Relaxed structures: P-6m2 NbN(10-12) on P-43m Cu3TaTe4(100)

4 cells of NbN(10-12) on 2 of Cu3TaTe4(100), with [1-210] along [001]; the film is strained by +0.8% and +0.2% in the plane and −0.1% along its normal. The learned potential PET-MAD placed the film on the substrate, for up to three pairs of terminations. DFT then relaxed up to 6 Å on each side of the interface, with the rest of the substrate held and the rest of the film rigid, and the same atoms of each slab alone.

The interface (24 Cu, 40 N, 40 Nb, 8 Ta and 32 Te atoms), relaxed in r2SCAN+rVV10:
144
Lattice="0 5.9073 0 -11.8146 0 0 0 0 50.4" pbc="T T F"
Cu -2.958 2.953 7.463
Te -10.353 1.448 8.485
Te -4.544 1.391 8.535
Te -7.371 4.463 8.491
Te -1.373 4.515 8.534
Ta -8.864 2.954 10.026
Cu -8.869 5.906 10.041
Cu -11.797 2.9 10.052
Cu -5.928 3.001 10.054
Ta -2.958 2.953 10.093
Cu -2.961 5.907 10.053
Te -7.33 1.423 11.58
Te -1.429 1.41 11.593
Te -10.402 4.48 11.583
Te -4.487 4.492 11.597
Cu -8.861 2.954 13.003
Cu -2.954 2.954 13.003
Te -10.391 1.424 14.427
Te -4.484 1.424 14.427
Te -7.331 4.484 14.427
Te -1.424 4.484 14.427
Cu -8.861 0 15.956
Cu -2.954 0 15.956
Ta -8.861 2.954 15.956
Cu -5.907 2.954 15.956
Ta -2.954 2.954 15.956
Cu 0 2.954 15.956
Te -7.331 1.424 17.486
Te -1.424 1.424 17.486
Te -10.391 4.484 17.486
Te -4.484 4.484 17.486
Cu -8.861 2.954 18.91
Cu -2.954 2.954 18.91
Te -10.391 1.424 20.334
Te -4.484 1.424 20.334
Te -7.331 4.484 20.334
Te -1.424 4.484 20.334
Cu -8.861 0 21.864
Cu -2.954 0 21.864
Ta -8.861 2.954 21.864
Cu -5.907 2.954 21.864
Ta -2.954 2.954 21.864
Cu 0 2.954 21.864
Te -7.331 1.424 23.393
Te -1.424 1.424 23.393
Te -10.391 4.484 23.393
Te -4.484 4.484 23.393
Cu -8.861 2.954 24.817
Cu -2.954 2.954 24.817
Te -10.31 1.362 26.214
Te -4.438 1.384 26.177
Te -7.435 4.539 26.24
Te -1.465 4.535 26.2
Cu -11.769 2.963 27.512
Cu -5.896 2.989 27.477
Ta -2.99 2.984 27.759
Cu -3.089 5.806 27.83
Ta -8.855 2.902 27.9
Cu -8.921 5.848 27.924
Te -6.989 1.312 29.064
Te -1.332 1.336 29.05
Te -4.666 4.33 29.401
Te -10.627 4.397 29.391
Cu -10.496 1.298 29.474
Nb -8.723 2.814 31.013
Nb -2.782 2.838 31.043
Nb -8.7 5.851 31.043
Nb -2.771 5.779 31.09
N -7.359 1.37 32.043
N -1.413 1.356 32.048
N -7.337 4.322 31.951
N -1.449 4.309 31.961
Nb -11.093 1.366 32.241
Nb -5.195 1.363 32.214
Nb -11.084 4.328 32.245
Nb -5.176 4.326 32.234
N -3.712 2.839 33.061
N -9.628 2.857 33.062
N -9.604 5.795 33.067
N -3.692 5.798 33.064
Nb -1.494 2.839 33.547
Nb -7.402 2.851 33.528
Nb -7.402 5.793 33.537
Nb -1.493 5.795 33.558
N -5.926 4.32 34.346
N -5.927 1.369 34.352
N -0.026 1.368 34.375
N -0.021 4.319 34.359
Nb -9.659 1.37 34.749
Nb -3.754 1.369 34.746
Nb -9.66 4.325 34.756
Nb -3.755 4.32 34.755
N -8.199 2.846 35.59
N -2.297 2.844 35.596
N -8.198 5.798 35.594
N -2.298 5.796 35.599
Nb -5.985 2.844 36.02
Nb -0.076 2.845 36.026
Nb -5.983 5.799 36.02
Nb -0.074 5.798 36.028
N -10.442 1.367 36.847
N -4.535 1.367 36.847
N -10.442 4.321 36.847
N -4.535 4.321 36.847
Nb -8.236 1.367 37.264
Nb -2.329 1.367 37.264
Nb -8.236 4.321 37.264
Nb -2.329 4.321 37.264
N -6.788 2.845 38.066
N -0.881 2.845 38.066
N -6.788 5.799 38.066
N -0.881 5.799 38.066
Nb -10.466 2.844 38.527
Nb -4.559 2.844 38.527
Nb -10.466 5.798 38.527
Nb -4.559 5.798 38.527
N -9.026 1.368 39.38
N -3.119 1.368 39.38
N -9.026 4.322 39.38
N -3.119 4.322 39.38
Nb -6.836 1.368 39.735
Nb -0.929 1.368 39.735
Nb -6.836 4.322 39.735
Nb -0.929 4.322 39.735
N -11.282 2.844 40.498
N -5.375 2.844 40.498
N -11.282 5.798 40.498
N -5.375 5.798 40.498
Nb -9.012 2.847 41.133
Nb -3.104 2.847 41.133
Nb -9.012 5.801 41.133
Nb -3.104 5.801 41.133
N -7.583 1.371 41.733
N -1.675 1.371 41.733
N -7.583 4.325 41.733
N -1.675 4.325 41.733
Nb -11.387 1.371 42.217
Nb -5.48 1.371 42.217
Nb -11.387 4.325 42.217
Nb -5.48 4.325 42.217
N -10.37 2.848 42.946
N -4.463 2.848 42.946
N -10.37 5.801 42.946
N -4.463 5.801 42.946

The strained slab of P-6m2 NbN(10-12) alone (40 N and 40 Nb atoms), relaxed in r2SCAN+rVV10:
80
Lattice="0 5.9073 0 -11.8146 0 0 0 0 25.6" pbc="T T F"
Nb -8.765 2.844 6.89
Nb -2.858 2.844 6.89
Nb -8.765 5.796 6.89
Nb -2.858 5.796 6.89
N -7.316 1.367 7.71
N -1.409 1.367 7.71
N -7.316 4.32 7.71
N -1.409 4.32 7.71
Nb -11.039 1.367 7.982
Nb -5.132 1.367 7.982
Nb -11.039 4.32 7.983
Nb -5.132 4.32 7.983
N -9.551 2.843 8.845
N -3.644 2.843 8.845
N -9.551 5.797 8.845
N -3.644 5.797 8.845
Nb -7.354 2.843 9.293
Nb -1.447 2.843 9.293
Nb -7.354 5.797 9.293
Nb -1.447 5.797 9.293
N -11.79 1.367 10.11
N -5.882 1.367 10.11
N -11.79 4.32 10.11
N -5.882 4.32 10.11
Nb -9.617 1.367 10.52
Nb -3.71 1.366 10.52
Nb -9.617 4.32 10.52
Nb -3.71 4.32 10.52
N -8.157 2.843 11.36
N -2.25 2.843 11.36
N -8.157 5.797 11.36
N -2.25 5.797 11.36
Nb -5.94 2.843 11.783
Nb -0.033 2.843 11.783
Nb -5.94 5.797 11.783
Nb -0.033 5.797 11.783
N -10.396 1.366 12.61
N -4.489 1.366 12.61
N -10.396 4.32 12.61
N -4.489 4.32 12.61
Nb -8.19 1.366 13.026
Nb -2.283 1.366 13.026
Nb -8.19 4.32 13.026
Nb -2.283 4.32 13.026
N -6.742 2.844 13.829
N -0.835 2.844 13.829
N -6.742 5.798 13.829
N -0.835 5.798 13.829
Nb -10.42 2.843 14.289
Nb -4.513 2.843 14.289
Nb -10.42 5.797 14.289
Nb -4.513 5.797 14.289
N -8.98 1.367 15.142
N -3.073 1.367 15.142
N -8.98 4.321 15.142
N -3.073 4.321 15.142
Nb -6.79 1.367 15.497
Nb -0.883 1.367 15.497
Nb -6.79 4.321 15.497
Nb -0.883 4.321 15.497
N -11.236 2.843 16.261
N -5.329 2.843 16.261
N -11.236 5.796 16.261
N -5.329 5.796 16.261
Nb -8.966 2.846 16.895
Nb -3.058 2.846 16.895
Nb -8.966 5.8 16.895
Nb -3.058 5.8 16.895
N -7.536 1.37 17.496
N -1.629 1.37 17.496
N -7.536 4.324 17.496
N -1.629 4.324 17.496
Nb -11.341 1.37 17.979
Nb -5.434 1.37 17.979
Nb -11.341 4.324 17.979
Nb -5.434 4.324 17.979
N -10.324 2.847 18.709
N -4.417 2.847 18.709
N -10.324 5.8 18.709
N -4.417 5.8 18.709

The interface (24 Cu, 40 N, 40 Nb, 8 Ta and 32 Te atoms), relaxed in r2SCAN+rVV10:
144
Lattice="0 5.9073 0 -11.8146 0 0 0 0 50.4" pbc="T T F"
Cu -2.958 2.953 7.509
Te -10.353 1.448 8.53
Te -7.371 4.463 8.536
Te -4.544 1.391 8.58
Te -1.373 4.515 8.58
Cu -11.797 2.9 10.097
Ta -8.864 2.954 10.072
Cu -5.928 3.001 10.099
Ta -2.958 2.953 10.138
Cu -8.869 5.906 10.087
Cu -2.961 5.907 10.099
Te -7.33 1.423 11.626
Te -1.429 1.41 11.639
Te -10.402 4.48 11.629
Te -4.487 4.492 11.642
Cu -8.861 2.954 13.048
Cu -2.954 2.954 13.048
Te -10.391 1.424 14.472
Te -4.484 1.424 14.472
Te -7.331 4.484 14.472
Te -1.424 4.484 14.472
Cu -8.861 0 16.002
Cu -2.954 0 16.002
Ta -8.861 2.954 16.002
Cu -5.907 2.954 16.002
Ta -2.954 2.954 16.002
Cu 0 2.954 16.002
Te -7.331 1.424 17.532
Te -1.424 1.424 17.532
Te -10.391 4.484 17.532
Te -4.484 4.484 17.532
Cu -8.861 2.954 18.955
Cu -2.954 2.954 18.955
Te -10.391 1.424 20.379
Te -4.484 1.424 20.379
Te -7.331 4.484 20.379
Te -1.424 4.484 20.379
Cu -8.861 0 21.909
Cu -2.954 0 21.909
Ta -8.861 2.954 21.909
Cu -5.907 2.954 21.909
Ta -2.954 2.954 21.909
Cu 0 2.954 21.909
Te -7.331 1.424 23.439
Te -1.424 1.424 23.439
Te -10.391 4.484 23.439
Te -4.484 4.484 23.439
Cu -8.861 2.954 24.863
Cu -2.954 2.954 24.863
Te -7.259 4.455 26.183
Te -1.345 4.476 26.229
Te -4.49 1.433 26.265
Te -10.392 1.462 26.274
Cu -8.873 5.826 27.593
Cu -2.831 0.062 27.698
Ta -8.764 2.949 27.816
Cu -5.906 2.941 27.772
Cu -0.01 2.922 27.82
Ta -2.923 2.975 27.752
Te -10.353 4.527 29.232
Te -4.385 4.617 29.229
Te -7.559 1.173 29.45
Te -1.551 1.503 29.464
Cu -6.68 3.408 30.084
N -11.342 0.141 31.548
N -5.439 0.161 31.55
N -11.345 3.091 31.528
N -5.472 3.08 31.521
Nb -9.388 3.068 31.732
Nb -3.465 3.074 31.742
Nb -9.385 0.154 31.777
Nb -3.484 0.166 31.78
N -7.992 1.619 32.719
N -2.092 1.62 32.722
N -7.996 4.566 32.686
N -2.095 4.57 32.677
Nb -11.625 1.616 32.932
Nb -11.652 4.567 32.914
Nb -5.743 4.585 32.931
Nb -5.722 1.615 32.962
N -10.171 3.098 33.84
N -4.269 3.103 33.826
N -10.168 0.138 33.854
N -4.257 0.139 33.853
Nb -8.001 3.093 34.247
Nb -2.095 3.096 34.246
Nb -7.993 0.141 34.252
Nb -2.086 0.141 34.254
N -6.525 1.62 35.089
N -0.617 1.62 35.082
N -6.522 4.572 35.081
N -0.62 4.57 35.078
Nb -10.247 1.619 35.489
Nb -4.339 1.622 35.492
Nb -10.25 4.572 35.488
Nb -4.342 4.573 35.491
N -8.784 0.141 36.33
N -2.875 0.141 36.328
N -8.784 3.096 36.328
N -2.877 3.097 36.328
Nb -6.579 0.142 36.738
Nb -0.672 0.142 36.738
Nb -6.579 3.096 36.738
Nb -0.672 3.096 36.738
N -11.028 1.619 37.572
N -5.121 1.619 37.572
N -11.028 4.573 37.572
N -5.121 4.573 37.572
Nb -8.831 1.619 37.988
Nb -2.924 1.619 37.988
Nb -8.831 4.572 37.988
Nb -2.924 4.572 37.988
N -7.371 0.143 38.804
N -1.464 0.143 38.804
N -7.371 3.096 38.804
N -1.464 3.096 38.804
Nb -11.056 0.142 39.257
Nb -5.149 0.142 39.257
Nb -11.056 3.096 39.257
Nb -5.149 3.096 39.257
N -9.622 1.619 40.088
N -3.715 1.619 40.088
N -9.622 4.573 40.088
N -3.715 4.573 40.088
Nb -7.403 1.619 40.477
Nb -1.495 1.619 40.477
Nb -7.403 4.573 40.477
Nb -1.495 4.573 40.477
N -5.941 0.143 41.294
N -0.033 0.143 41.294
N -5.941 3.097 41.294
N -0.033 3.097 41.294
Nb -9.619 0.144 41.823
Nb -3.711 0.144 41.823
Nb -9.619 3.097 41.823
Nb -3.711 3.097 41.823
N -8.204 1.621 42.468
N -2.297 1.621 42.468
N -8.204 4.575 42.468
N -2.297 4.575 42.468
Nb -6.214 1.625 42.932
Nb -0.307 1.625 42.932
Nb -6.214 4.579 42.932
Nb -0.307 4.579 42.932

The strained slab of P-6m2 NbN(10-12) alone (40 N and 40 Nb atoms), relaxed in r2SCAN+rVV10:
80
Lattice="0 5.9073 0 -11.8146 0 0 0 0 25.6" pbc="T T F"
N -11.201 0.151 7.055
N -5.294 0.151 7.055
N -11.201 3.105 7.055
N -5.294 3.105 7.055
Nb -9.356 0.152 7.383
Nb -3.449 0.152 7.383
Nb -9.356 3.105 7.383
Nb -3.449 3.105 7.383
N -7.936 1.628 8.31
N -2.029 1.628 8.31
N -7.936 4.582 8.31
N -2.029 4.582 8.31
Nb -11.652 1.628 8.513
Nb -5.745 1.628 8.513
Nb -11.652 4.582 8.513
Nb -5.745 4.582 8.513
N -10.162 0.152 9.436
N -4.255 0.151 9.436
N -10.162 3.105 9.436
N -4.255 3.105 9.436
Nb -7.961 0.151 9.858
Nb -2.053 0.151 9.858
Nb -7.961 3.105 9.858
Nb -2.053 3.105 9.858
N -6.491 1.628 10.678
N -0.584 1.628 10.678
N -6.491 4.582 10.678
N -0.584 4.582 10.678
Nb -10.223 1.628 11.078
Nb -4.316 1.628 11.078
Nb -10.223 4.582 11.078
Nb -4.316 4.582 11.078
N -8.758 0.152 11.931
N -2.851 0.152 11.931
N -8.758 3.105 11.931
N -2.851 3.105 11.931
Nb -6.551 0.152 12.336
Nb -0.644 0.152 12.336
Nb -6.551 3.105 12.336
Nb -0.644 3.105 12.336
N -11 1.629 13.169
N -5.093 1.629 13.169
N -11 4.582 13.169
N -5.093 4.582 13.169
Nb -8.803 1.628 13.586
Nb -2.896 1.628 13.586
Nb -8.803 4.582 13.586
Nb -2.896 4.582 13.586
N -7.343 0.152 14.402
N -1.436 0.152 14.402
N -7.343 3.106 14.402
N -1.436 3.106 14.402
Nb -11.028 0.151 14.855
Nb -5.121 0.151 14.855
Nb -11.028 3.105 14.855
Nb -5.121 3.105 14.855
N -9.595 1.629 15.686
N -3.687 1.629 15.686
N -9.595 4.582 15.686
N -3.687 4.582 15.686
Nb -7.375 1.629 16.075
Nb -1.467 1.629 16.075
Nb -7.375 4.582 16.075
Nb -1.467 4.582 16.075
N -5.913 0.153 16.892
N -0.005 0.153 16.892
N -5.913 3.107 16.892
N -0.005 3.107 16.892
Nb -9.591 0.153 17.42
Nb -3.683 0.153 17.42
Nb -9.591 3.107 17.42
Nb -3.683 3.107 17.42
N -8.176 1.631 18.065
N -2.269 1.631 18.065
N -8.176 4.584 18.065
N -2.269 4.584 18.065
Nb -6.186 1.634 18.529
Nb -0.279 1.634 18.529
Nb -6.186 4.588 18.529
Nb -0.279 4.588 18.529
